Relaxed point defects in Bi3SbTe6 (P21/m)

Each is one defect in a periodic cell, named by the atoms that it adds and removes. Nearby atoms may have rearranged, and its site needn't be the most stable one. Unless it was free, the lattice is the bulk crystal's, which may come from another functional.

One interstitial Se atom (Bi18Sb6SeTe36, charge -2), loosely relaxed in r2SCAN+rVV10:
61
Lattice="13.0187 0 -0.0185 0 13.0211 0 -4.3224 0 12.6018" pbc="T T T"
Sb 10.584 1.181 0.339
Sb 10.701 5.522 0.324
Sb 10.556 9.866 0.348
Te 4.545 5.38 0.792
Te 4.695 1.111 0.881
Te 4.718 9.763 0.916
Te 12.19 11.988 1.415
Bi 6.943 3.318 1.64
Te 12.191 3.28 1.575
Te 12.159 7.683 1.598
Bi 6.927 7.533 1.659
Bi 6.871 11.941 1.704
Te 8.815 1.194 2.601
Te 8.939 5.43 2.594
Te 8.792 9.685 2.634
Te 1.939 1.092 3.29
Te 1.941 5.445 3.3
Te 1.885 9.786 3.316
Se 9.978 11.922 4.255
Bi -0.921 1.006 4.438
Bi -0.823 5.457 4.402
Bi -0.934 9.891 4.598
Te 5.706 3.234 4.734
Te 5.717 7.569 4.73
Te 5.802 11.92 4.763
Bi 2.779 11.936 5.357
Bi 2.673 3.238 5.462
Bi 2.678 7.618 5.462
Te 9.193 5.414 6.324
Te 9.269 1.105 6.38
Te -0.301 3.307 6.378
Te 9.285 9.686 6.418
Te -0.257 7.497 6.457
Te -0.127 12.011 6.483
Bi 6.107 1.102 6.994
Bi 6.093 5.41 6.957
Bi 6.108 9.722 6.984
Te 3.122 1.077 7.671
Te 3.116 5.425 7.694
Te 3.126 9.784 7.68
Bi 9.509 3.269 8.388
Bi 9.5 7.534 8.457
Bi 9.525 11.929 8.455
Te 6.656 3.241 9.198
Te 6.633 7.555 9.19
Te 6.653 11.906 9.166
Te -0.327 3.203 9.952
Te -0.337 7.644 10.014
Te -0.3 11.92 10.012
Bi 1.721 5.419 10.73
Bi 1.761 1.104 10.809
Bi 1.775 9.74 10.849
Te -3.538 1.034 11.102
Te -3.561 9.713 11.11
Te -3.527 5.404 11.213
Te 3.913 3.298 11.526
Te 3.925 7.541 11.544
Te 3.967 11.931 11.629
Sb -1.962 11.891 12.324
Sb -1.827 3.244 12.386
Sb -1.914 7.513 12.397

One interstitial Se atom (Bi18Sb6SeTe36), loosely relaxed in r2SCAN+rVV10:
61
Lattice="13.0187 0 -0.0185 0 13.0211 0 -4.3224 0 12.6018" pbc="T T T"
Sb 10.587 1.134 0.32
Sb 10.53 5.464 0.332
Sb 10.575 9.816 0.343
Te 4.705 1.047 0.828
Te 4.726 9.727 0.817
Te 4.684 5.386 0.939
Te 12.174 3.282 1.5
Te 12.173 7.593 1.502
Te 12.205 11.95 1.512
Bi 6.881 3.197 1.746
Bi 6.886 11.883 1.688
Bi 6.863 7.557 1.779
Te 8.909 1.027 2.611
Te 8.889 9.743 2.638
Te 8.884 5.382 2.659
Te 1.858 1.121 3.273
Te 1.925 5.406 3.333
Te 1.872 9.7 3.271
Bi -0.904 1.111 4.28
Bi -0.879 5.448 4.283
Bi -0.895 9.787 4.276
Se 5.39 10.603 4.387
Te 5.572 0.266 4.519
Te 5.624 3.397 4.858
Te 5.665 7.279 4.945
Bi 2.74 11.884 5.335
Bi 2.611 3.235 5.501
Bi 2.611 7.565 5.517
Te -0.282 11.946 6.24
Te -0.459 3.271 6.3
Te -0.443 7.606 6.295
Te 9.135 9.694 6.331
Te 9.076 1.055 6.378
Te 9.04 5.358 6.381
Bi 6.022 9.582 6.97
Bi 6.02 5.346 7.345
Bi 6.038 1.17 7.368
Te 2.993 1.023 7.723
Te 3.031 9.772 7.679
Te 2.954 5.399 7.778
Bi 9.597 3.198 8.384
Bi 9.494 7.523 8.39
Bi 9.485 11.859 8.362
Te 6.653 11.842 9.209
Te 6.679 7.584 9.352
Te 6.855 3.258 9.558
Te -0.226 3.229 9.931
Te -0.25 7.519 9.924
Te -0.258 11.891 9.885
Bi 1.788 1.043 10.745
Bi 1.77 9.716 10.749
Bi 1.792 5.391 10.854
Te -3.487 0.998 11.109
Te -3.487 5.363 11.134
Te -3.514 9.695 11.099
Te 3.942 11.879 11.64
Te 3.946 3.204 11.673
Te 3.929 7.561 11.714
Sb -1.853 11.818 12.241
Sb -1.824 3.115 12.281
Sb -1.839 7.467 12.28

One interstitial Se atom (Bi18Sb6SeTe36, charge +2), loosely relaxed in r2SCAN+rVV10:
61
Lattice="13.0187 0 -0.0185 0 13.0211 0 -4.3224 0 12.6018" pbc="T T T"
Sb 10.476 1.413 0.103
Sb 10.55 5.487 0.341
Sb 10.203 9.606 0.328
Te 4.699 1.077 0.892
Te 4.642 5.337 0.923
Te 4.683 9.74 0.941
Se 0.775 10.627 1.275
Te 12.214 3.301 1.451
Te 12.111 7.594 1.505
Bi 6.911 3.263 1.769
Bi 6.779 7.509 1.803
Bi 6.82 11.912 1.757
Te 11.613 12.001 1.777
Te 8.985 1.038 2.515
Te 8.888 5.385 2.674
Te 8.734 9.655 2.726
Te 2.02 1.062 3.344
Te 1.986 5.472 3.355
Te 1.933 9.81 3.553
Bi -0.8 1.209 4.24
Bi -0.82 5.476 4.278
Bi -0.962 9.73 4.466
Te 5.694 3.241 4.807
Te 5.616 11.915 4.845
Te 5.643 7.56 4.868
Bi 2.679 3.248 5.46
Bi 2.68 7.448 5.704
Bi 2.646 12.053 5.654
Te 9.097 1.086 6.188
Te -0.371 3.296 6.306
Te 9.131 5.389 6.3
Te 9.115 9.722 6.288
Te -0.486 12.027 6.27
Te -0.41 7.551 6.396
Bi 6.087 1.066 7.059
Bi 6.115 5.397 7.063
Bi 6.041 9.768 7.103
Te 3.102 1.184 7.808
Te 3.079 5.373 7.793
Te 3.067 9.757 7.814
Bi 9.557 11.963 8.212
Bi 9.545 3.186 8.28
Bi 9.493 7.551 8.351
Te 6.763 11.922 9.237
Te 6.749 3.207 9.253
Te 6.688 7.566 9.265
Te 0.062 11.95 9.683
Te -0.244 3.204 9.943
Te -0.25 7.578 9.976
Bi 1.863 1.091 10.823
Bi 1.631 5.397 10.832
Bi 1.853 9.761 10.837
Te -3.347 9.776 11.009
Te -3.45 0.949 11.118
Te -3.535 5.354 11.065
Te 4.021 3.302 11.663
Te 3.98 7.533 11.731
Te 3.97 11.894 11.682
Sb -1.51 11.943 12.056
Sb -1.923 3.139 12.269
Sb -1.92 7.458 12.281

One interstitial Se atom (Bi18Sb6SeTe36, charge +4), relaxed in r2SCAN+rVV10:
61
Lattice="13.0187 0 -0.0185 0 13.0211 0 -4.3224 0 12.6018" pbc="T T T"
Sb 10.564 9.736 0.347
Sb 10.714 5.48 0.432
Sb 11.163 1.158 0.461
Te 4.674 0.991 0.938
Te 4.694 5.333 1.035
Te 4.707 9.673 0.977
Te 12.183 7.657 1.611
Te 12.349 11.818 1.563
Bi 6.973 3.108 1.729
Bi 6.938 11.861 1.681
Te -0.401 3.528 1.83
Bi 6.955 7.505 1.772
Te 9.023 0.963 2.461
Te 8.934 5.297 2.676
Te 8.902 9.727 2.658
Te 1.896 1.061 3.349
Te 1.555 5.347 3.26
Te 1.82 9.686 3.372
Bi -0.918 1.088 4.346
Bi -0.977 9.762 4.416
Bi -1.17 5.482 4.603
Te 5.527 3.317 4.725
Te 5.557 11.855 4.661
Te 5.549 7.569 4.882
Bi 2.563 11.897 5.437
Bi 2.498 3.199 5.519
Bi 2.478 7.615 5.71
Te 9.108 0.96 6.239
Te 9.064 9.663 6.346
Te -0.484 3.203 6.412
Te 9.015 5.301 6.399
Te -0.439 11.967 6.375
Te -0.501 7.671 6.503
Bi 6.011 1.128 6.623
Bi 5.862 5.483 7.039
Bi 5.982 9.718 6.974
Te 3.053 1.017 7.685
Te 2.964 9.744 7.735
Te 2.905 5.379 7.796
Bi 9.55 3.059 8.326
Bi 9.643 11.832 8.285
Bi 9.424 7.489 8.426
Te 6.67 3.137 9.18
Te 6.563 7.569 9.213
Te 6.915 11.465 9.584
Te -0.246 3.172 9.994
Te -0.304 7.498 10.047
Te -0.294 11.804 9.994
Te 5.399 0.753 10.44
Bi 1.652 0.961 10.865
Bi 1.705 5.368 10.933
Bi 1.719 9.631 10.869
Te -3.511 5.308 11.15
Te -3.509 9.597 11.117
Te -3.48 0.992 11.184
Te 3.903 3.244 11.62
Te 4.019 7.496 11.735
Se 3.744 11.742 11.674
Sb -1.825 3.142 12.372
Sb -1.9 7.41 12.39
Sb -1.891 11.715 12.363

One interstitial Se atom (Bi18Sb6SeTe36, charge -4), relaxed in r2SCAN+rVV10:
61
Lattice="13.0187 0 -0.0185 0 13.0211 0 -4.3224 0 12.6018" pbc="T T T"
Sb 10.44 5.784 0.204
Te 4.268 5.364 0.691
Te 4.78 1.109 0.838
Sb 10.804 1.503 0.759
Te 4.559 9.92 0.846
Sb 10.461 10.195 0.949
Te 12.259 3.807 1.337
Bi 6.476 7.53 1.473
Te 12.091 7.757 1.465
Bi 6.72 3.456 1.63
Te 0.087 11.424 1.576
Bi 7.316 12.099 2.09
Te 8.758 5.642 2.493
Te 8.856 1.853 2.797
Te 8.297 9.234 2.808
Se 9.985 11.758 3.08
Te 2.302 1.038 3.304
Bi -0.689 0.637 3.392
Te 1.96 5.413 3.453
Te 2.262 9.456 3.612
Bi -0.898 5.332 4.266
Bi -0.607 9.638 4.325
Te 5.586 3.203 4.794
Te 5.579 7.445 4.788
Te 5.702 11.889 4.847
Bi 2.494 3.105 5.53
Bi 2.654 11.866 5.584
Bi 2.679 7.413 5.767
Te -0.559 2.965 5.954
Te -0.363 11.917 6.133
Te 9.086 5.333 6.179
Te 9.124 0.99 6.29
Te 9.204 9.765 6.272
Te -0.413 7.424 6.393
Bi 6.08 1.035 7.015
Bi 6.071 5.312 7.027
Bi 6.133 9.679 7.015
Te 3.059 0.995 7.743
Te 3.151 9.733 7.848
Te 3.125 5.152 7.929
Bi 9.607 7.504 8.219
Bi 9.537 3.18 8.273
Bi 9.504 11.903 8.382
Te 6.732 3.203 9.226
Te 6.775 7.542 9.189
Te 6.653 11.833 9.183
Te -0.204 12.131 9.713
Te -0.278 3.259 9.764
Te -0.262 7.801 9.877
Bi 1.711 5.464 10.697
Bi 1.834 1.149 10.822
Bi 1.756 9.983 10.837
Te -3.506 5.493 10.92
Te -3.646 1.052 10.976
Te -3.531 9.821 10.954
Te 3.785 7.747 11.548
Te 3.873 3.423 11.625
Te 3.938 12.072 11.778
Sb -1.892 3.29 12.121
Sb -1.874 11.971 12.061
Sb -1.85 7.68 12.217

One interstitial Se atom (Bi18Sb6SeTe36, charge -1, atomic moments summing to 0.7 μB), relaxed in r2SCAN+rVV10:
61
Lattice="13.0187 0 -0.0185 0 13.0211 0 -4.3224 0 12.6018" pbc="T T T"
Sb 10.589 1.208 0.326
Sb 10.622 5.556 0.337
Sb 10.622 9.899 0.342
Te 4.621 5.456 0.824
Te 4.715 1.14 0.855
Te 4.705 9.794 0.918
Te 12.187 3.318 1.544
Te 12.217 12.031 1.456
Bi 6.929 3.336 1.634
Te 12.169 7.685 1.583
Bi 6.859 7.563 1.703
Bi 6.87 11.982 1.685
Te 8.814 1.22 2.577
Te 8.909 5.466 2.628
Te 8.843 9.78 2.624
Te 1.989 1.088 3.29
Te 1.955 5.442 3.298
Te 1.888 9.787 3.327
Bi -0.851 1.018 4.322
Se 9.807 11.892 4.34
Bi -0.815 5.448 4.37
Bi -0.902 9.856 4.566
Te 5.71 3.222 4.744
Te 5.716 7.564 4.777
Te 5.768 11.89 4.772
Bi 2.761 11.923 5.403
Bi 2.688 3.237 5.461
Bi 2.68 7.603 5.47
Te 9.236 1.006 6.343
Te -0.333 3.241 6.31
Te 9.202 5.375 6.357
Te -0.28 7.509 6.423
Te 9.257 9.601 6.424
Te -0.187 12.022 6.432
Bi 6.1 1.059 6.984
Bi 6.096 5.378 6.991
Bi 6.09 9.711 7.025
Te 3.11 1.081 7.68
Te 3.098 5.418 7.7
Te 3.1 9.773 7.704
Bi 9.531 3.195 8.393
Bi 9.52 11.832 8.415
Bi 9.479 7.475 8.488
Te 6.684 3.209 9.204
Te 6.613 7.532 9.222
Te 6.672 11.899 9.198
Te -0.298 3.268 9.942
Te -0.326 7.662 9.997
Te -0.275 11.954 9.978
Bi 1.753 5.463 10.744
Bi 1.79 1.134 10.783
Bi 1.77 9.777 10.843
Te -3.519 1.059 11.119
Te -3.543 9.725 11.133
Te -3.535 5.373 11.19
Te 3.934 3.324 11.533
Te 3.922 7.596 11.625
Te 3.964 11.962 11.619
Sb -1.865 3.191 12.335
Sb -1.901 11.867 12.308
Sb -1.9 7.486 12.377

One interstitial Se atom (Bi18Sb6SeTe36, charge +1, atomic moments summing to 0.7 μB), loosely relaxed in r2SCAN+rVV10:
61
Lattice="13.0187 0 -0.0185 0 13.0211 0 -4.3224 0 12.6018" pbc="T T T"
Sb 10.738 1.213 0.234
Sb 10.52 5.606 0.329
Te 4.687 1.157 0.879
Te 4.705 9.814 0.897
Te 4.709 5.418 1.014
Te 12.187 3.361 1.5
Te 12.265 7.68 1.518
Bi 6.859 11.984 1.54
Te 12.425 12.061 1.466
Bi 6.988 3.276 1.742
Bi 6.708 7.527 1.895
Te 8.964 9.804 2.125
Te 8.984 1.085 2.506
Te 8.908 5.475 2.697
Te 1.999 1.146 3.368
Te 1.93 5.444 3.393
Te 2.05 9.761 3.382
Se 9.424 11.441 4.058
Bi -0.815 1.123 4.324
Bi -0.782 9.831 4.306
Bi -0.85 5.45 4.409
Te 5.663 11.91 4.818
Te 5.66 3.239 4.879
Te 5.615 7.528 4.943
Bi 2.698 11.934 5.488
Bi 2.661 3.262 5.564
Bi 2.602 7.59 5.606
Te 9.076 1.002 6.231
Te 9.1 9.541 6.319
Te -0.378 11.967 6.326
Te -0.421 3.244 6.364
Te 9.076 5.366 6.363
Te -0.441 7.639 6.371
Bi 6.017 1.046 7.05
Bi 6.025 9.758 7.075
Bi 6.018 5.364 7.173
Te 3.029 1.087 7.766
Te 3.004 5.426 7.846
Te 3.013 9.792 7.763
Bi 9.538 11.822 8.207
Bi 9.538 3.12 8.294
Bi 9.445 7.41 8.486
Te 6.75 3.166 9.296
Te 6.616 7.573 9.319
Te 6.771 11.896 9.267
Te -0.221 11.997 9.926
Te -0.261 3.427 9.969
Te -0.297 7.608 10.028
Bi 1.795 1.181 10.762
Bi 1.781 9.809 10.798
Bi 1.808 5.512 10.877
Te -3.463 1.064 11.05
Te -3.589 5.379 11.148
Te -3.36 9.714 11.102
Te 3.894 12.033 11.483
Te 3.994 3.32 11.657
Te 3.937 7.712 11.878
Sb -1.923 3.165 12.27
Sb -1.754 11.957 12.334
Sb -1.895 7.407 12.4
Sb 6.981 9.937 12.52

One interstitial Se atom (Bi18Sb6SeTe36, charge +3, atomic moments summing to 0.6 μB), relaxed in r2SCAN+rVV10:
61
Lattice="13.0187 0 -0.0185 0 13.0211 0 -4.3224 0 12.6018" pbc="T T T"
Sb 10.677 5.436 0.399
Sb 10.626 9.76 0.379
Sb 11.112 1.131 0.463
Te 4.663 0.982 0.947
Te 4.695 5.336 1.002
Te 4.709 9.681 0.969
Te 12.187 7.606 1.609
Te 12.357 11.816 1.646
Bi 6.977 3.104 1.732
Bi 6.943 7.507 1.738
Bi 6.94 11.863 1.692
Te -0.588 3.429 1.768
Te 8.997 0.965 2.528
Te 8.92 5.306 2.66
Te 8.903 9.717 2.652
Te 1.871 1.095 3.353
Te 1.811 5.473 3.414
Te 1.849 9.712 3.384
Bi -0.924 1.108 4.377
Bi -0.951 9.764 4.427
Bi -0.993 5.467 4.48
Te 5.54 3.297 4.729
Te 5.549 11.854 4.677
Te 5.56 7.545 4.848
Bi 2.512 3.261 5.524
Bi 2.555 11.915 5.476
Bi 2.506 7.596 5.647
Te 9.091 0.965 6.28
Te 9.075 9.675 6.342
Te -0.463 3.241 6.413
Te 9.043 5.299 6.381
Te -0.44 11.967 6.39
Te -0.475 7.638 6.471
Bi 5.977 1.117 6.642
Bi 5.901 5.47 7.015
Bi 5.955 9.694 6.98
Te 3.015 1.064 7.683
Te 2.942 5.399 7.795
Te 2.998 9.806 7.781
Bi 9.527 3.078 8.35
Bi 9.62 11.824 8.31
Bi 9.44 7.488 8.395
Te 6.645 3.149 9.192
Te 6.581 7.55 9.204
Te 6.874 11.429 9.556
Te -0.293 3.16 10.021
Te -0.304 7.502 10.026
Te -0.322 11.81 9.995
Te 5.34 0.715 10.326
Bi 1.747 9.644 10.841
Bi 1.62 0.959 10.862
Bi 1.71 5.364 10.906
Te -3.514 9.597 11.134
Te -3.508 0.978 11.208
Te -3.52 5.307 11.163
Te 3.895 3.22 11.62
Te 3.966 7.517 11.684
Se 3.746 11.736 11.683
Sb -1.873 3.13 12.403
Sb -1.884 7.406 12.383
Sb -1.88 11.709 12.382
